Relaxed structures: I4/mmm MoSi2(001) on P213 PtAl(100)

9 cells of MoSi2(001) on 4 of PtAl(100), with [010] along [010]; the film is strained by +1.5% and +1.5% in the plane and −0.2% along its normal. The learned potential PET-MAD placed the film on the substrate, for up to three pairs of terminations. DFT then relaxed up to 6 Å on each side of the interface, with the rest of the substrate held and the rest of the film rigid, and the same atoms of each slab alone.

The interface (40 Al, 27 Mo, 40 Pt and 54 Si atoms), relaxed in r2SCAN+rVV10:
161
Lattice="9.7383 0 0 0 9.7383 0 0 0 35.84" pbc="T T F"
Al 4.382 1.974 6.696
Al 9.252 1.974 6.696
Pt 1.983 2.855 6.745
Pt 6.853 2.855 6.745
Al 4.382 6.844 6.696
Al 9.252 6.844 6.696
Pt 1.983 7.724 6.745
Pt 6.853 7.724 6.745
Al 2.015 0.453 7.431
Al 6.884 0.453 7.431
Al 2.015 5.322 7.431
Al 6.884 5.322 7.431
Pt 4.454 4.41 7.521
Pt 9.323 4.41 7.521
Pt 4.454 9.28 7.521
Pt 9.323 9.28 7.521
Pt 0.466 1.947 9.117
Pt 5.335 1.947 9.117
Al 2.918 2.905 9.057
Al 7.788 2.905 9.057
Pt 0.466 6.816 9.117
Pt 5.335 6.816 9.117
Al 2.918 7.774 9.057
Al 7.788 7.774 9.057
Pt 2.888 0.461 9.969
Pt 7.757 0.461 9.969
Al 0.457 4.391 9.956
Al 5.326 4.391 9.956
Pt 2.888 5.33 9.969
Pt 7.757 5.33 9.969
Al 0.457 9.261 9.956
Al 5.326 9.261 9.956
Al 4.411 1.976 11.483
Al 9.28 1.976 11.483
Pt 1.972 2.897 11.479
Pt 6.841 2.897 11.479
Al 4.411 6.846 11.483
Al 9.28 6.846 11.483
Pt 1.972 7.766 11.479
Pt 6.841 7.766 11.479
Al 1.964 0.463 12.378
Al 6.826 0.475 12.39
Pt 4.401 4.406 12.396
Pt 9.275 4.408 12.376
Al 1.973 5.331 12.398
Al 6.842 5.322 12.378
Pt 4.406 9.285 12.379
Pt 9.272 9.271 12.379
Pt 0.446 1.982 13.883
Al 2.881 2.927 13.936
Al 7.742 2.919 13.915
Pt 0.448 6.846 13.908
Pt 5.351 6.879 13.853
Al 2.864 7.785 13.909
Al 7.774 7.767 13.914
Pt 5.317 2.011 13.981
Pt 2.933 0.488 14.796
Pt 7.778 0.452 14.799
Al 0.456 4.41 14.8
Al 5.328 4.473 14.844
Pt 7.768 5.349 14.813
Al 0.463 9.294 14.818
Al 5.338 9.265 14.809
Pt 2.889 5.355 14.859
Al 4.439 6.95 16.17
Al 9.28 2.001 16.312
Al 4.37 2.171 16.442
Pt 1.925 2.968 16.413
Pt 6.829 2.999 16.401
Al 9.283 6.818 16.395
Pt 1.855 7.811 16.388
Pt 6.965 7.814 16.444
Al 2.117 0.529 17.125
Al 6.62 0.581 17.053
Al 6.829 5.426 17.246
Pt 9.261 4.374 17.279
Al 1.918 5.412 17.271
Pt 9.251 9.449 17.317
Pt 4.389 4.812 17.409
Pt 4.389 9.09 17.39
Si 7.559 3.53 18.917
Si 4.322 7.018 18.903
Si 1.128 7.203 18.891
Si 7.545 7.217 18.905
Si 1.09 3.598 18.959
Si 4.333 3.333 19.122
Si 0.859 0.579 19.162
Si 7.752 0.573 19.157
Si 4.34 0.797 19.157
Mo 2.716 5.341 20.11
Mo 5.926 5.33 20.099
Mo 9.191 5.406 20.161
Mo 2.727 8.679 20.223
Mo 5.911 8.649 20.26
Mo 9.198 8.614 20.278
Mo 2.618 2.103 20.366
Mo 6.032 2.096 20.386
Mo 9.194 2.174 20.405
Si 1.056 3.842 21.518
Si 4.32 3.778 21.534
Si 7.593 3.85 21.513
Si 1.098 6.959 21.46
Si 4.33 7.006 21.462
Si 7.548 6.959 21.464
Si 1.062 0.478 21.608
Si 4.321 0.493 21.59
Si 7.585 0.464 21.608
Si 2.7 5.385 22.83
Si 5.946 5.384 22.829
Si 9.191 5.406 22.819
Si 2.695 8.605 22.841
Si 5.95 8.603 22.841
Si 2.691 2.146 22.879
Si 5.955 2.144 22.887
Si 9.19 2.146 22.894
Si 9.192 8.591 22.858
Mo 1.076 0.51 24.139
Mo 4.322 0.51 24.139
Mo 7.569 0.51 24.139
Mo 1.076 3.756 24.139
Mo 4.322 3.756 24.139
Mo 7.569 3.756 24.139
Mo 1.076 7.002 24.139
Mo 4.322 7.002 24.139
Mo 7.569 7.002 24.139
Si 2.7 2.133 25.406
Si 5.946 2.133 25.406
Si 9.192 2.133 25.406
Si 2.7 5.379 25.406
Si 5.946 5.379 25.406
Si 9.192 5.379 25.406
Si 2.7 8.625 25.406
Si 5.946 8.625 25.406
Si 9.192 8.625 25.406
Si 1.08 0.51 26.698
Si 4.326 0.51 26.698
Si 7.572 0.51 26.698
Si 1.08 3.756 26.698
Si 4.326 3.756 26.698
Si 7.572 3.756 26.698
Si 1.08 7.002 26.698
Si 4.326 7.002 26.698
Si 7.572 7.002 26.698
Mo 2.703 2.132 27.959
Mo 5.949 2.132 27.959
Mo 9.195 2.132 27.959
Mo 2.703 5.379 27.959
Mo 5.949 5.379 27.959
Mo 9.195 5.379 27.959
Mo 2.703 8.625 27.959
Mo 5.949 8.625 27.959
Mo 9.195 8.625 27.959
Si 1.083 0.508 29.175
Si 4.329 0.508 29.175
Si 7.575 0.508 29.175
Si 1.083 3.754 29.175
Si 4.329 3.754 29.175
Si 7.575 3.754 29.175
Si 1.083 7 29.175
Si 4.329 7 29.175
Si 7.575 7 29.175

The strained slab of I4/mmm MoSi2(001) alone (27 Mo and 54 Si atoms), relaxed in r2SCAN+rVV10:
81
Lattice="9.7383 0 0 0 9.7383 0 0 0 24" pbc="T T F"
Si 1.083 0.555 6.973
Si 4.329 0.555 6.973
Si 7.575 0.555 6.973
Si 1.083 3.801 6.973
Si 4.329 3.801 6.973
Si 7.575 3.801 6.973
Si 1.083 7.047 6.973
Si 4.329 7.047 6.973
Si 7.575 7.047 6.973
Mo 2.706 2.178 8.138
Mo 5.952 2.178 8.138
Mo 9.198 2.178 8.138
Mo 2.706 5.424 8.138
Mo 5.952 5.424 8.138
Mo 9.198 5.424 8.138
Mo 2.706 8.67 8.138
Mo 5.952 8.67 8.138
Mo 9.198 8.67 8.138
Si 1.083 0.555 9.427
Si 4.329 0.555 9.427
Si 7.575 0.555 9.427
Si 1.083 3.801 9.427
Si 4.329 3.801 9.427
Si 7.575 3.801 9.427
Si 1.083 7.047 9.427
Si 4.329 7.047 9.427
Si 7.575 7.047 9.427
Si 2.707 2.178 10.711
Si 5.953 2.178 10.711
Si 9.199 2.178 10.711
Si 2.707 5.424 10.711
Si 5.953 5.424 10.711
Si 9.199 5.424 10.711
Si 2.707 8.67 10.711
Si 5.953 8.67 10.711
Si 9.199 8.67 10.711
Mo 1.084 0.555 12.005
Mo 4.33 0.555 12.005
Mo 7.576 0.555 12.005
Mo 1.084 3.801 12.005
Mo 4.33 3.801 12.005
Mo 7.576 3.801 12.005
Mo 1.084 7.047 12.005
Mo 4.33 7.047 12.005
Mo 7.576 7.047 12.005
Si 2.707 2.178 13.272
Si 5.953 2.178 13.272
Si 9.199 2.178 13.272
Si 2.707 5.425 13.272
Si 5.953 5.425 13.272
Si 9.199 5.425 13.272
Si 2.707 8.671 13.272
Si 5.953 8.671 13.272
Si 9.199 8.671 13.272
Si 1.087 0.555 14.564
Si 4.333 0.555 14.564
Si 7.579 0.555 14.564
Si 1.087 3.802 14.564
Si 4.333 3.802 14.564
Si 7.579 3.802 14.564
Si 1.087 7.048 14.564
Si 4.333 7.048 14.564
Si 7.579 7.048 14.564
Mo 2.71 2.178 15.825
Mo 5.956 2.178 15.825
Mo 9.202 2.178 15.825
Mo 2.71 5.424 15.825
Mo 5.956 5.424 15.825
Mo 9.202 5.424 15.825
Mo 2.71 8.67 15.825
Mo 5.956 8.67 15.825
Mo 9.202 8.67 15.825
Si 1.09 0.553 17.041
Si 4.336 0.553 17.041
Si 7.582 0.553 17.041
Si 1.09 3.8 17.041
Si 4.336 3.8 17.041
Si 7.582 3.8 17.041
Si 1.09 7.046 17.041
Si 4.336 7.046 17.041
Si 7.582 7.046 17.041
